Relaxed structures: Fm-3m Pt(110) on I-42d ZnGeP2(110)

4 cells of Pt(110) on 1 of ZnGeP2(110), with [1-11] along [1-11]; the film is strained by −2.4% and −4.0% in the plane and +6.0% along its normal. The learned potential PET-MAD placed the film on the substrate, for up to three pairs of terminations. DFT then relaxed up to 6 Å on each side of the interface, with the rest of the substrate held and the rest of the film rigid, and the same atoms of each slab alone.

The interface (12 Ge, 24 P, 36 Pt and 12 Zn atoms), relaxed in r2SCAN+rVV10:
84
Lattice="6.5786 0 0 -2.093 6.2368 0 0 0 48" pbc="T T F"
P 3.183 2.4 6.505
P -1.108 5.587 6.743
Ge 3.02 0.316 7.23
Zn 5.2 3.268 7.21
Zn 2.287 3.079 8.642
Ge 6.547 0.007 8.732
P 2.269 5.442 8.735
P 0.045 2.339 8.793
P 3.331 2.358 10.676
Ge -1.044 3.129 10.689
P -1.039 5.459 10.666
Zn 1.181 6.234 10.696
Zn 0 0 12.602
P 0.047 2.352 12.586
Ge 2.243 3.118 12.602
P 2.271 5.444 12.618
Ge 3.289 0 14.523
P 3.317 2.326 14.506
Zn -1.046 3.118 14.523
P -1 5.47 14.539
Ge 0 0 16.443
Zn 2.243 3.118 16.443
P 2.29 5.47 16.427
P 0.028 2.326 16.459
P -1.018 5.444 18.348
Zn 3.289 0 18.364
P 3.336 2.352 18.38
Ge -1.046 3.118 18.364
Zn 0 0 20.284
P 0.047 2.352 20.268
Ge 2.243 3.118 20.284
P 2.271 5.444 20.3
Ge 3.289 0 22.205
P 3.317 2.326 22.189
Zn -1.046 3.118 22.205
P -1 5.47 22.221
Ge 0.015 0 24.137
P 0.015 2.323 24.142
Zn 2.228 3.098 24.126
P 2.312 5.442 24.087
Zn 3.304 0.015 25.958
Ge 5.462 3.106 26.015
P 3.282 2.338 26.079
P -1.004 5.436 26.051
P -0.083 2.36 27.987
Ge 2.24 3.094 28.029
P 2.119 5.514 28.023
Zn -2.032 6.169 28.033
Pt 3.486 4.518 29.649
Pt 1.331 1.495 29.7
Pt -0.956 3.031 29.915
Pt 1.285 6.153 29.966
Pt -0.979 5.408 31.216
Pt 5.573 0.718 31.255
Pt 3.385 2.311 31.288
Pt 1.217 3.838 31.31
Pt 1.145 1.512 32.727
Pt -1.016 3.082 32.747
Pt 3.404 4.662 32.725
Pt 1.225 6.198 32.757
Pt 5.527 0.743 34.217
Pt 3.354 2.303 34.195
Pt 1.19 3.855 34.216
Pt -0.981 5.423 34.197
Pt 1.161 1.515 35.675
Pt -1.007 3.074 35.675
Pt 3.404 4.633 35.675
Pt 1.236 6.192 35.675
Pt 5.535 0.736 37.142
Pt 3.367 2.295 37.142
Pt 1.199 3.854 37.142
Pt -0.969 5.413 37.142
Pt 1.163 1.516 38.63
Pt -1.004 3.075 38.63
Pt 3.406 4.634 38.63
Pt 1.238 6.193 38.63
Pt 5.54 0.738 40.153
Pt 3.372 2.297 40.153
Pt 1.204 3.856 40.153
Pt -0.963 5.415 40.153
Pt 1.171 1.516 41.474
Pt -0.997 3.075 41.474
Pt 3.413 4.634 41.474
Pt 1.245 6.193 41.474

The slab of I-42d ZnGeP2(110) alone (12 Ge, 24 P and 12 Zn atoms), relaxed in r2SCAN+rVV10:
48
Lattice="6.5786 0 0 -2.093 6.2368 0 0 0 35.84" pbc="T T F"
P 3.183 2.4 7.02
P -1.108 5.587 7.258
Ge 3.02 0.316 7.744
Zn 5.2 3.268 7.724
Ge 6.547 0.007 9.247
Zn 2.287 3.079 9.156
P 2.269 5.442 9.249
P 0.045 2.339 9.307
P 3.331 2.358 11.191
Ge -1.044 3.129 11.204
P -1.039 5.459 11.181
Zn 1.181 6.234 11.21
Zn 0 0 13.117
P 0.047 2.352 13.1
Ge 2.243 3.118 13.117
P 2.271 5.444 13.133
Ge 3.289 0 15.037
P 3.317 2.326 15.021
Zn -1.046 3.118 15.037
P -1 5.47 15.053
P 2.29 5.47 16.942
Ge 0 0 16.958
P 0.028 2.326 16.974
Zn 2.243 3.118 16.958
Zn 3.289 0 18.878
P 3.336 2.352 18.894
Ge -1.046 3.118 18.878
P -1.018 5.444 18.862
Zn 0 0 20.799
P 0.047 2.352 20.783
Ge 2.243 3.118 20.799
P 2.271 5.444 20.815
Ge 3.289 0 22.719
P 3.317 2.326 22.703
Zn -1.046 3.118 22.719
P -1 5.47 22.736
Ge 0.003 0.013 24.627
Zn 2.222 3.111 24.629
P 2.288 5.477 24.649
P 0.004 2.34 24.659
P -1.012 5.454 26.533
P 3.317 2.31 26.597
Ge 5.5 3.127 26.585
Zn 1.229 6.176 26.679
Zn 6.235 0.167 28.094
Ge 1.974 3.448 28.072
P -0.064 2.477 28.568
P 2.134 5.522 28.826

The strained slab of Fm-3m Pt(110) alone (36 Pt atoms), relaxed in r2SCAN+rVV10:
36
Lattice="6.5786 0 0 -2.093 6.2368 0 0 0 25.6" pbc="T T F"
Pt 1.181 1.492 7.074
Pt -0.987 3.052 7.074
Pt 3.423 4.611 7.074
Pt 1.256 6.17 7.074
Pt 5.554 0.713 8.377
Pt 3.386 2.272 8.377
Pt 1.218 3.831 8.377
Pt -0.95 5.391 8.377
Pt 1.18 1.492 9.896
Pt -0.988 3.052 9.896
Pt 3.423 4.611 9.896
Pt 1.255 6.17 9.896
Pt 5.553 0.713 11.343
Pt 3.385 2.272 11.343
Pt 1.217 3.831 11.343
Pt -0.951 5.39 11.343
Pt 1.179 1.492 12.802
Pt -0.989 3.052 12.802
Pt 3.422 4.611 12.802
Pt 1.254 6.17 12.802
Pt 5.553 0.713 14.269
Pt 3.385 2.272 14.269
Pt 1.217 3.831 14.269
Pt -0.95 5.391 14.269
Pt 1.182 1.493 15.757
Pt -0.986 3.052 15.757
Pt 3.425 4.612 15.757
Pt 1.257 6.171 15.757
Pt 5.559 0.715 17.28
Pt 3.391 2.274 17.28
Pt 1.223 3.833 17.28
Pt -0.945 5.393 17.28
Pt 1.189 1.493 18.601
Pt -0.979 3.052 18.601
Pt 3.432 4.612 18.601
Pt 1.264 6.171 18.601
